Relaxed point defects in Mg2CdSe3 (Cc)

Each is one defect in a periodic cell, named by the atoms that it adds and removes. Nearby atoms may have rearranged, and its site needn't be the most stable one. Unless it was free, the lattice is the bulk crystal's, which may come from another functional.

As in place of one Mg atom (AsCd8Mg15Se24, charge -1), relaxed in r2SCAN+rVV10:
48
Lattice="6.1136 -6.3454 -6.9047 6.1136 6.3454 -6.9047 8.5395 -6.3454 6.9172" pbc="T T T"
Mg 11.151 -0.704 -10.469
Se 9.862 -2.902 -9.513
Se 13.488 -1.1 -9.486
Se 9.592 0.971 -9.351
Mg 9.788 -3.068 -6.966
Mg 13.384 -5.292 -6.911
Mg 17.008 -3.126 -6.917
Cd 6.07 -1.029 -6.855
Mg 6.142 -5.32 -6.835
Cd 13.423 -1.045 -6.845
Mg 9.728 1.122 -6.815
Se 8.586 -5.156 -6.094
Se 15.807 -5.224 -6.09
Se 12.167 -3.22 -6.002
Se 8.576 -1.02 -5.982
Se 12.165 1.138 -6.033
Se 8.492 3.186 -5.991
As 5.296 -4.025 -3.764
Mg 15.986 -9.489 -3.387
Mg 12.209 -7.415 -3.444
Cd 8.647 -5.302 -3.45
Cd 15.7 -5.215 -3.449
Mg 12.19 -3.141 -3.44
Mg 8.505 -1.021 -3.427
Cd 12.297 1.114 -3.364
Mg 8.517 3.147 -3.441
Cd 4.743 1.111 -3.335
Se 3.709 -1.162 -2.681
Se 10.922 -9.446 -2.572
Se 14.615 -7.472 -2.604
Se 14.582 -3.011 -2.56
Se 10.95 -1.056 -2.638
Se 7.329 1.071 -2.556
Se 11.144 -5.288 -2.529
Se 7.509 -3.154 -2.463
Cd 3.627 -1.01 -0.114
Mg 10.989 -5.276 0.022
Mg 14.648 -3.173 -0.003
Cd 10.941 -1.082 0.011
Mg 7.324 -3.14 0.068
Se 13.334 -9.618 0.662
Se 13.453 -1.082 0.823
Se 9.807 -7.363 0.926
Se 13.391 -5.199 0.882
Se 9.731 -3.239 0.95
Se 6.122 -1.044 0.908
Mg 9.862 -7.343 3.512
Se 8.68 -5.251 4.384

As in place of one Mg atom (AsCd8Mg15Se24, atomic moments summing to 0.5 μB), relaxed in r2SCAN+rVV10:
48
Lattice="6.1136 -6.3454 -6.9047 6.1136 6.3454 -6.9047 8.5395 -6.3454 6.9172" pbc="T T T"
Mg 14.642 -3.16 -10.352
Mg 11.011 -1.058 -10.358
Se 9.782 -3.119 -9.458
Se 13.423 -1.077 -9.514
Se 9.708 0.962 -9.419
Mg 13.415 -5.283 -6.904
Mg 9.784 -3.136 -6.902
Mg 17.028 -3.121 -6.939
Cd 13.423 -1.058 -6.862
Cd 6.124 -0.97 -6.914
Mg 6.101 3.214 -6.885
Mg 9.757 1.101 -6.844
Se 8.544 -5.216 -6.084
Se 15.841 -5.211 -6.09
Se 12.187 1.144 -6.073
Se 12.179 -3.228 -5.997
Se 8.61 -1.034 -6.006
Se 8.499 3.144 -6.002
As 5.262 -3.774 -3.707
Mg 12.214 -7.403 -3.451
Cd 15.754 -5.223 -3.454
Mg 8.573 -0.965 -3.451
Cd 8.626 -5.285 -3.438
Mg 12.215 -3.163 -3.439
Cd 4.832 0.977 -3.382
Cd 12.258 1.098 -3.416
Se 3.721 -1.282 -2.681
Se 10.94 -9.442 -2.586
Se 14.638 -7.473 -2.638
Se 10.986 -1.08 -2.623
Se 7.364 1.09 -2.553
Se 11.111 -5.29 -2.536
Se 7.5 -3.077 -2.475
Se 14.603 -3.05 -2.53
Cd 3.646 -1.063 -0.072
Mg 14.675 -11.651 -0.015
Mg 10.986 -5.285 0.016
Cd 10.976 -1.065 0.025
Mg 7.341 -3.119 0.08
Se 13.375 -9.554 0.681
Se 9.81 -7.375 0.909
Se 13.392 -5.192 0.869
Se 9.75 -3.231 0.92
Se 6.136 -1.027 0.9
Se 13.475 -1.022 0.909
Mg 9.846 -7.407 3.477
Mg 9.816 -3.191 3.48
Se 8.65 -5.304 4.335

As in place of one Mg atom (AsCd16Mg31Se48, charge +3), relaxed in r2SCAN+rVV10:
96
Lattice="-14.6531 0 -0.0125 -7.3265 12.6908 -0.0062 4.9006 0 -13.8157" pbc="T T T"
Se -7.486 1.069 -13.049
Se -0.047 1.119 -12.973
Se -10.873 2.984 -13.031
Se -11.01 7.437 -13.001
Se -3.65 7.507 -13.009
Se -3.525 11.805 -13.039
Se -3.732 3.1 -12.948
Se 0.09 5.239 -12.934
Se -7.223 5.316 -12.923
Se -14.655 9.408 -12.932
Se -7.33 9.457 -12.936
Se -10.937 11.646 -12.941
Mg -3.655 3.179 -10.378
Mg -7.292 5.342 -10.357
Mg 0 5.269 -10.366
Cd -3.621 7.433 -10.35
Mg -14.603 9.454 -10.364
Mg -7.307 9.519 -10.363
Mg -11 11.616 -10.372
Cd -0.035 1.079 -10.31
Mg -10.931 3.106 -10.263
Cd -10.955 7.406 -10.339
Mg -3.626 11.689 -10.269
Cd -7.334 1.068 -10.175
Se -12.21 5.185 -9.613
Se -4.883 5.254 -9.568
Se -15.866 11.535 -9.578
Se -8.58 11.571 -9.558
Se -4.81 1.057 -9.506
Se 2.482 1.057 -9.468
Se -1.265 3.244 -9.469
Se -8.536 3.276 -9.494
Se -8.464 7.419 -9.486
Se -1.133 7.379 -9.485
Se -12.22 9.564 -9.494
Se -4.886 9.623 -9.532
Mg -12.206 1.051 -6.903
Mg -4.882 1.053 -6.919
Mg -8.511 3.206 -6.91
Mg -1.219 3.212 -6.909
Cd -12.195 5.24 -6.937
Cd -4.876 5.284 -6.92
Mg -15.879 7.394 -6.941
Mg -8.55 7.39 -6.929
Mg -12.201 9.519 -6.933
Mg -4.871 9.562 -6.94
Cd -15.849 11.591 -6.901
Cd -8.549 11.571 -6.914
Se -9.769 1.115 -6.159
Se -13.449 7.432 -6.153
Se -2.432 1.105 -6.102
Se -6.122 7.484 -6.142
Se -17.13 9.446 -6.062
Se -13.353 11.631 -6.051
Se -13.475 3.079 -6.009
Se -6.114 3.11 -6.041
Se -9.708 5.284 -6.046
Se -2.385 5.301 -6.036
Se -9.807 9.427 -6.043
Se -6.06 11.659 -6.004
Cd -9.694 1.092 -3.53
Cd -2.66 1.084 -3.504
Mg -6.128 3.175 -3.49
Mg -13.36 3.273 -3.483
Mg -9.77 5.308 -3.496
Mg -2.478 5.344 -3.503
Cd -6.089 7.396 -3.513
Cd -13.415 7.457 -3.522
Mg -9.768 9.444 -3.506
Mg -17.075 9.486 -3.511
Mg -6.057 11.528 -3.474
Mg -13.472 11.618 -3.503
Se -7.361 5.243 -2.652
Se -14.702 5.256 -2.707
Se -11.021 11.528 -2.692
Se -18.311 11.608 -2.713
Se -7.236 1.054 -2.58
Se -10.997 3.221 -2.609
Se -3.709 3.287 -2.592
Se -10.945 7.381 -2.578
Se -3.618 7.424 -2.572
Se -14.694 9.577 -2.578
Se -7.372 9.566 -2.608
Se -0.003 1.065 -2.408
Mg -3.753 3.137 -0.077
Mg -10.98 3.29 -0.091
Cd -14.516 5.443 -0.127
Mg -7.222 9.46 -0.1
Cd -18.247 11.427 -0.122
Cd -11.179 11.643 -0.098
As -14.623 1.059 -0.034
Mg -7.372 1.065 -0.036
Cd -7.332 5.274 -0.014
Mg -18.325 7.343 -0.041
Mg -10.963 7.423 -0.033
Mg -14.656 9.526 -0.022

As in place of one Mg atom (AsCd16Mg31Se48, charge +1), relaxed in r2SCAN+rVV10:
96
Lattice="-14.6531 0 -0.0125 -7.3265 12.6908 -0.0062 4.9006 0 -13.8157" pbc="T T T"
Cd -2.418 5.266 -13.816
Se -7.331 1.098 -12.986
Se -0.008 1.118 -12.997
Se -11.002 7.47 -13.01
Se -3.664 7.463 -13.006
Se -3.699 3.101 -12.935
Se -10.988 3.156 -12.918
Se -7.243 5.299 -12.92
Se 0.085 5.28 -12.93
Se -14.67 9.436 -12.929
Se -7.337 9.449 -12.937
Se -10.918 11.644 -12.935
Se -3.603 11.6 -12.908
Mg -3.641 3.165 -10.372
Mg -7.309 5.312 -10.358
Mg 0.01 5.292 -10.37
Cd -10.955 7.432 -10.36
Cd -3.628 7.419 -10.356
Mg -14.619 9.486 -10.364
Mg -7.298 9.504 -10.373
Mg -10.983 11.633 -10.373
Cd -7.314 1.075 -10.261
Cd 0.008 1.08 -10.342
Mg -10.957 3.155 -10.306
Mg -3.651 11.645 -10.301
Se -12.215 5.238 -9.577
Se -4.889 5.235 -9.558
Se -15.879 11.561 -9.556
Se -8.558 11.573 -9.57
Se -4.8 1.058 -9.483
Se 2.513 1.059 -9.466
Se -1.241 3.247 -9.483
Se -8.555 3.257 -9.467
Se -8.464 7.411 -9.478
Se -1.137 7.395 -9.473
Se -12.223 9.587 -9.484
Se -4.896 9.582 -9.487
Mg -12.202 1.053 -6.91
Mg -4.876 1.052 -6.915
Mg -8.519 3.199 -6.892
Mg -1.198 3.203 -6.922
Cd -12.185 5.281 -6.925
Cd -4.863 5.27 -6.91
Mg -15.866 7.394 -6.926
Mg -8.539 7.398 -6.918
Mg -12.187 9.536 -6.922
Mg -4.858 9.526 -6.921
Cd -15.85 11.604 -6.892
Cd -8.525 11.598 -6.923
Se -9.776 1.115 -6.11
Se -2.44 1.113 -6.125
Se -13.443 7.462 -6.115
Se -6.116 7.46 -6.107
Se -13.447 3.112 -6.046
Se -6.114 3.104 -6.024
Se -9.696 5.295 -6.024
Se -2.367 5.291 -6.023
Se -17.115 9.445 -6.035
Se -9.787 9.449 -6.032
Se -13.35 11.637 -6.03
Se -6.027 11.631 -6.036
Cd -9.734 1.083 -3.467
Cd -2.472 1.082 -3.493
Mg -13.381 3.21 -3.5
Mg -6.087 3.158 -3.464
Mg -9.758 5.303 -3.466
Mg -2.448 5.306 -3.471
Cd -13.411 7.437 -3.474
Cd -6.086 7.416 -3.465
Mg -17.068 9.493 -3.475
Mg -9.751 9.487 -3.476
Mg -13.43 11.639 -3.473
Mg -6.075 11.589 -3.489
Se -14.674 5.237 -2.668
Se -18.323 11.584 -2.666
Se -10.992 11.574 -2.663
Se -7.246 1.057 -2.567
Se 0.085 1.061 -2.644
Se -11.006 3.239 -2.577
Se -3.674 3.243 -2.572
Se -7.337 5.232 -2.644
Se -10.922 7.399 -2.57
Se -3.596 7.406 -2.565
Se -14.671 9.59 -2.576
Se -7.352 9.586 -2.575
As -14.655 1.051 -0.018
Mg -7.341 1.059 -0.014
Mg -10.979 3.234 -0.033
Mg -3.685 3.181 -0.026
Cd -14.602 5.345 -0.045
Mg -18.322 7.384 -0.025
Mg -10.984 7.404 -0.017
Mg -14.643 9.542 -0.018
Mg -7.288 9.493 -0.033
Cd -18.287 11.541 -0.039
Cd -11.044 11.619 -0.035

As in place of one Mg atom (AsCd16Mg31Se48, charge +2, atomic moments summing to 0.7 μB), relaxed in r2SCAN+rVV10:
96
Lattice="-14.6531 0 -0.0125 -7.3265 12.6908 -0.0062 4.9006 0 -13.8157" pbc="T T T"
Cd -2.428 5.265 -13.82
Se -7.392 1.087 -13.016
Se -0.027 1.12 -12.984
Se -10.948 3.087 -12.968
Se -11.009 7.454 -13
Se -3.662 7.481 -13.001
Se -3.575 11.682 -12.968
Se -3.718 3.097 -12.938
Se -7.238 5.305 -12.919
Se 0.086 5.26 -12.927
Se -14.667 9.424 -12.928
Se -7.334 9.455 -12.932
Se -10.933 11.647 -12.936
Mg -3.649 3.171 -10.373
Mg -7.301 5.326 -10.354
Mg 0.002 5.282 -10.363
Mg -14.613 9.47 -10.361
Mg -7.305 9.51 -10.363
Mg -10.993 11.627 -10.371
Cd -0.012 1.08 -10.326
Mg -10.947 3.131 -10.287
Cd -10.959 7.421 -10.343
Cd -3.629 7.424 -10.347
Mg -3.639 11.668 -10.289
Cd -7.327 1.072 -10.228
Se -12.215 5.209 -9.59
Se -4.888 5.24 -9.559
Se -15.875 11.55 -9.566
Se -8.571 11.573 -9.561
Se -4.809 1.059 -9.493
Se 2.498 1.058 -9.466
Se -1.254 3.244 -9.473
Se -8.55 3.264 -9.48
Se -8.467 7.413 -9.479
Se -1.138 7.388 -9.476
Se -12.223 9.579 -9.484
Se -4.892 9.607 -9.507
Mg -12.205 1.051 -6.904
Mg -4.884 1.051 -6.914
Mg -8.518 3.201 -6.898
Mg -1.209 3.205 -6.913
Cd -12.192 5.26 -6.921
Cd -4.87 5.274 -6.91
Mg -15.874 7.394 -6.93
Mg -8.545 7.396 -6.92
Mg -12.195 9.529 -6.924
Mg -4.866 9.544 -6.925
Cd -15.853 11.6 -6.892
Cd -8.539 11.59 -6.917
Se -9.777 1.115 -6.128
Se -2.439 1.11 -6.106
Se -13.447 7.447 -6.129
Se -6.119 7.471 -6.121
Se -13.465 3.091 -6.02
Se -6.116 3.106 -6.03
Se -9.703 5.29 -6.034
Se -2.375 5.293 -6.027
Se -17.122 9.447 -6.045
Se -9.796 9.441 -6.035
Se -13.354 11.633 -6.037
Se -6.047 11.648 -6.013
Cd -9.722 1.085 -3.492
Cd -2.561 1.08 -3.487
Mg -13.376 3.241 -3.483
Mg -6.109 3.163 -3.475
Mg -9.762 5.308 -3.48
Mg -2.462 5.32 -3.485
Cd -13.413 7.449 -3.493
Cd -6.087 7.403 -3.486
Mg -17.073 9.485 -3.49
Mg -9.76 9.469 -3.489
Mg -13.453 11.632 -3.485
Mg -6.071 11.559 -3.474
Se -14.689 5.247 -2.681
Se -18.322 11.593 -2.685
Se -11.008 11.552 -2.67
Se -7.248 1.056 -2.571
Se -11.005 3.231 -2.592
Se -3.692 3.261 -2.577
Se -7.348 5.236 -2.643
Se -10.934 7.392 -2.573
Se -3.608 7.41 -2.567
Se -14.683 9.585 -2.575
Se -7.363 9.575 -2.586
Se 0.04 1.063 -2.522
Mg -10.98 3.263 -0.062
Cd -14.57 5.383 -0.075
Mg -7.261 9.473 -0.061
Cd -18.276 11.494 -0.075
Cd -11.102 11.631 -0.057
As -14.639 1.055 -0.012
Mg -7.357 1.06 -0.024
Mg -3.721 3.163 -0.046
Mg -18.326 7.366 -0.032
Mg -10.979 7.413 -0.024
Mg -14.652 9.537 -0.019

As in place of one Mg atom (AsCd8Mg15Se24, charge +3), loosely relaxed in HSE06:
48
Lattice="6.1136 -6.3454 -6.9047 6.1136 6.3454 -6.9047 8.5395 -6.3454 6.9172" pbc="T T T"
Mg 11.048 -0.988 -10.259
Se 9.794 -3.095 -9.549
Se 13.437 -1.144 -9.51
Se 9.823 1.056 -9.438
Mg 9.788 -3.05 -7.012
Cd 6.241 -0.907 -6.981
Mg 6.23 3.106 -6.983
As 6.142 -5.294 -6.906
Mg 13.424 -5.289 -6.919
Mg 17.027 -3.186 -6.927
Mg 9.867 1.038 -6.865
Cd 13.447 -1.142 -6.848
Se 8.369 -5.269 -6.146
Se 15.846 -5.224 -6.041
Se 12.117 -3.284 -6.035
Se 8.639 -1.047 -5.998
Se 12.29 1.095 -6.022
Se 8.551 3.069 -6.003
Mg 12.171 -7.373 -3.484
Mg 12.197 -3.222 -3.487
Cd 4.981 1.085 -3.457
Mg 15.942 -9.416 -3.421
Cd 15.868 -5.265 -3.406
Mg 8.563 -1.046 -3.44
Cd 12.012 1.077 -3.425
Mg 8.579 3.147 -3.44
Cd 8.495 -5.27 -3.263
Mg 4.949 -3.252 -3.344
Se 3.694 -1.116 -2.729
Se 14.59 -7.446 -2.645
Se 11.013 -5.291 -2.587
Se 14.589 -3.109 -2.571
Se 10.981 -1.159 -2.613
Se 7.433 1.054 -2.557
Se 10.97 -9.412 -2.538
Se 7.318 -3.077 -2.521
Cd 3.716 -1.253 -0.115
Mg 10.975 -5.307 -0.031
Cd 10.815 -1.062 -0.022
Mg 7.348 -3.131 0.055
Se 13.557 -9.717 0.822
Se 13.397 -5.202 0.814
Se 13.585 -0.891 0.813
Se 9.852 -7.406 0.935
Se 6.12 -1.029 0.875
Se 9.763 -3.266 0.95
Mg 9.815 -7.51 3.474
Se 8.57 -5.285 4.556

As in place of one Mg atom (AsCd8Mg15Se24, charge +2, atomic moments summing to 0.7 μB), relaxed in HSE06:
48
Lattice="6.1136 -6.3454 -6.9047 6.1136 6.3454 -6.9047 8.5395 -6.3454 6.9172" pbc="T T T"
Mg 11.021 -1.009 -10.287
Se 9.767 -3.098 -9.519
Se 13.425 -1.138 -9.528
Se 9.815 1.057 -9.456
Mg 9.772 -3.085 -6.974
Cd 6.177 -0.972 -6.953
Mg 6.174 3.139 -6.958
Mg 13.416 -5.293 -6.916
Mg 17.043 -3.18 -6.93
Cd 13.432 -1.126 -6.87
Mg 9.814 1.045 -6.888
Se 8.449 -5.255 -6.111
Se 15.838 -5.227 -6.06
Se 12.242 1.102 -6.07
Se 12.128 -3.273 -6.028
Se 8.614 -1.048 -6.009
Se 8.524 3.082 -6.011
Mg 12.178 -7.385 -3.475
Mg 12.196 -3.21 -3.474
Mg 8.552 -1.042 -3.451
Cd 4.937 1.084 -3.454
Cd 12.094 1.078 -3.452
Mg 15.918 -9.454 -3.445
Cd 15.856 -5.263 -3.419
Mg 4.919 -3.226 -3.373
Mg 8.565 3.144 -3.449
Cd 8.505 -5.27 -3.318
Se 3.665 -1.112 -2.692
Se 10.962 -9.433 -2.557
Se 14.598 -7.454 -2.643
Se 11.019 -5.293 -2.579
Se 14.592 -3.102 -2.567
Se 10.973 -1.135 -2.632
Se 7.404 1.053 -2.561
Se 7.305 -3.082 -2.545
Cd 3.68 -1.188 -0.065
As 14.66 -11.633 0.001
Mg 10.969 -5.305 -0.021
Mg 7.333 -3.137 0.027
Cd 10.872 -1.061 -0.021
Se 13.389 -5.212 0.817
Se 13.458 -9.628 0.87
Se 9.833 -7.409 0.91
Se 9.745 -3.254 0.918
Se 6.123 -1.04 0.879
Se 13.512 -0.983 0.863
Mg 9.791 -7.475 3.454
Se 8.583 -5.287 4.406

As in place of one Mg atom (AsCd8Mg15Se24, charge +1), relaxed in HSE06:
48
Lattice="6.1136 -6.3454 -6.9047 6.1136 6.3454 -6.9047 8.5395 -6.3454 6.9172" pbc="T T T"
Mg 11.003 -1.032 -10.29
Se 9.751 -3.105 -9.481
Se 13.423 -1.135 -9.53
Se 9.809 1.057 -9.461
Mg 13.416 -5.297 -6.912
Mg 17.073 -3.184 -6.935
Mg 9.775 -3.12 -6.929
Cd 13.43 -1.111 -6.876
Cd 6.133 -1.03 -6.928
Mg 9.771 1.047 -6.902
Se 8.518 -5.245 -6.051
Se 15.836 -5.227 -6.069
Se 12.203 1.108 -6.12
Se 12.153 -3.262 -6.013
Se 8.6 -1.055 -6.013
Se 8.508 3.092 -6.012
Mg 12.195 -7.394 -3.459
Mg 12.208 -3.2 -3.455
Mg 8.555 -1.041 -3.454
Cd 12.172 1.079 -3.489
Mg 8.564 3.144 -3.45
Cd 15.85 -5.262 -3.423
Mg 4.901 -3.203 -3.379
Cd 4.91 1.083 -3.448
Cd 8.531 -5.27 -3.33
Se 3.648 -1.106 -2.651
Se 10.968 -9.454 -2.573
Se 14.618 -7.465 -2.637
Se 11.045 -5.295 -2.558
Se 7.303 -3.083 -2.552
Se 14.606 -3.092 -2.557
Se 10.98 -1.112 -2.648
Se 7.393 1.053 -2.56
As 14.656 -11.63 -0.017
Mg 10.979 -5.304 -0.001
Mg 14.671 -3.173 -0.011
Mg 7.332 -3.144 0.014
Cd 3.668 -1.14 -0.017
Cd 10.924 -1.053 -0.022
Se 13.399 -5.224 0.823
Se 13.399 -9.588 0.928
Se 9.833 -7.423 0.875
Se 9.748 -3.237 0.877
Se 6.141 -1.051 0.891
Se 13.47 -1.032 0.924
Mg 9.783 -7.445 3.422
Mg 9.798 -3.143 3.424
Se 8.608 -5.29 4.24

As in place of one Mg atom (AsCd8Mg15Se24, atomic moments summing to 0.5 μB), loosely relaxed in HSE06:
48
Lattice="6.1136 -6.3454 -6.9047 6.1136 6.3454 -6.9047 8.5395 -6.3454 6.9172" pbc="T T T"
Mg 14.66 -3.154 -10.333
Mg 10.967 -1.002 -10.283
Se 13.402 -1.083 -9.518
Se 9.738 -3.083 -9.437
Se 9.808 1.108 -9.446
As 6.452 -5.836 -7.143
Mg 13.422 -5.254 -6.891
Mg 9.79 -3.067 -6.886
Cd 13.465 -1.058 -6.86
Mg 9.735 1.087 -6.895
Mg 6.11 3.199 -6.89
Se 15.832 -5.167 -6.057
Se 12.167 1.128 -6.1
Se 8.676 -5.219 -6.024
Se 12.183 -3.205 -5.988
Se 8.578 -1.012 -6
Se 8.511 3.146 -5.99
Mg 15.899 -9.443 -3.455
Mg 4.886 -3.178 -3.522
Cd 12.13 1.125 -3.455
Mg 12.215 -7.366 -3.434
Cd 8.536 -5.225 -3.351
Cd 15.849 -5.227 -3.406
Mg 12.211 -3.157 -3.426
Mg 8.527 -1.017 -3.446
Cd 4.879 1.105 -3.444
Se 14.626 -7.422 -2.594
Se 7.271 -3.06 -2.551
Se 3.658 -1.101 -2.633
Se 10.949 -1.083 -2.621
Se 10.946 -9.402 -2.542
Se 11.054 -5.261 -2.532
Se 14.608 -3.049 -2.534
Se 7.375 1.091 -2.544
Mg 11.081 -9.499 0.028
Mg 11.015 -5.284 0.031
Mg 7.325 -3.151 0.011
Cd 3.727 -1.103 0.004
Cd 10.876 -1.03 0.021
Cd 14.59 -7.518 0.073
Se 13.434 -5.246 0.833
Se 13.455 -9.723 0.873
Se 9.857 -7.406 0.878
Se 9.725 -3.245 0.895
Se 6.205 -1.04 0.914
Se 13.357 -1.141 0.982
Mg 9.789 -7.397 3.434
Se 8.589 -5.253 4.173

As in place of one Mg atom (AsCd8Mg15Se24, charge -1), loosely relaxed in HSE06:
48
Lattice="6.1136 -6.3454 -6.9047 6.1136 6.3454 -6.9047 8.5395 -6.3454 6.9172" pbc="T T T"
Mg 14.661 -3.161 -10.321
Mg 10.942 -1 -10.238
Se 13.387 -1.107 -9.484
Se 9.71 -3.093 -9.416
Se 9.801 1.133 -9.431
Mg 6.279 3.579 -7.022
Mg 13.405 -5.247 -6.897
Mg 9.721 -3.141 -6.868
Mg 9.726 1.041 -6.884
Cd 13.498 -1.055 -6.816
Se 15.819 -5.138 -6.09
Se 12.154 1.115 -6.09
Se 8.697 -5.325 -6.031
Se 12.149 -3.202 -6.008
Se 8.552 -1.044 -6
Se 8.581 3.119 -5.967
Mg 4.871 -3.143 -3.543
Mg 8.506 -1.038 -3.451
Cd 4.881 1.155 -3.538
Mg 15.863 -9.493 -3.424
Mg 12.226 -7.373 -3.426
Cd 8.521 -5.268 -3.393
Cd 15.859 -5.294 -3.443
Mg 12.184 -3.184 -3.447
Cd 12.131 1.118 -3.434
Se 14.625 -7.445 -2.567
Se 7.268 -3.096 -2.553
Se 14.593 -3.12 -2.636
Se 3.706 -1.055 -2.636
Se 10.93 -1.102 -2.629
Se 7.363 1.082 -2.552
Se 10.943 -9.402 -2.526
Se 11.037 -5.279 -2.522
As 0.364 0.245 -0.292
Mg 7.337 -3.187 0.008
Cd 3.785 -1.14 -0.004
Cd 10.837 -1.024 0.015
Mg 11.089 -9.441 0.062
Cd 14.508 -7.392 0.133
Mg 11.084 -5.252 0.055
Se 13.529 -5.019 0.756
Se 13.427 -9.604 0.891
Se 9.879 -7.357 0.92
Se 9.72 -3.252 0.91
Se 6.266 -1.06 0.925
Se 13.243 -1.159 1.068
Mg 9.8 -7.418 3.527
Se 8.57 -5.309 4.131
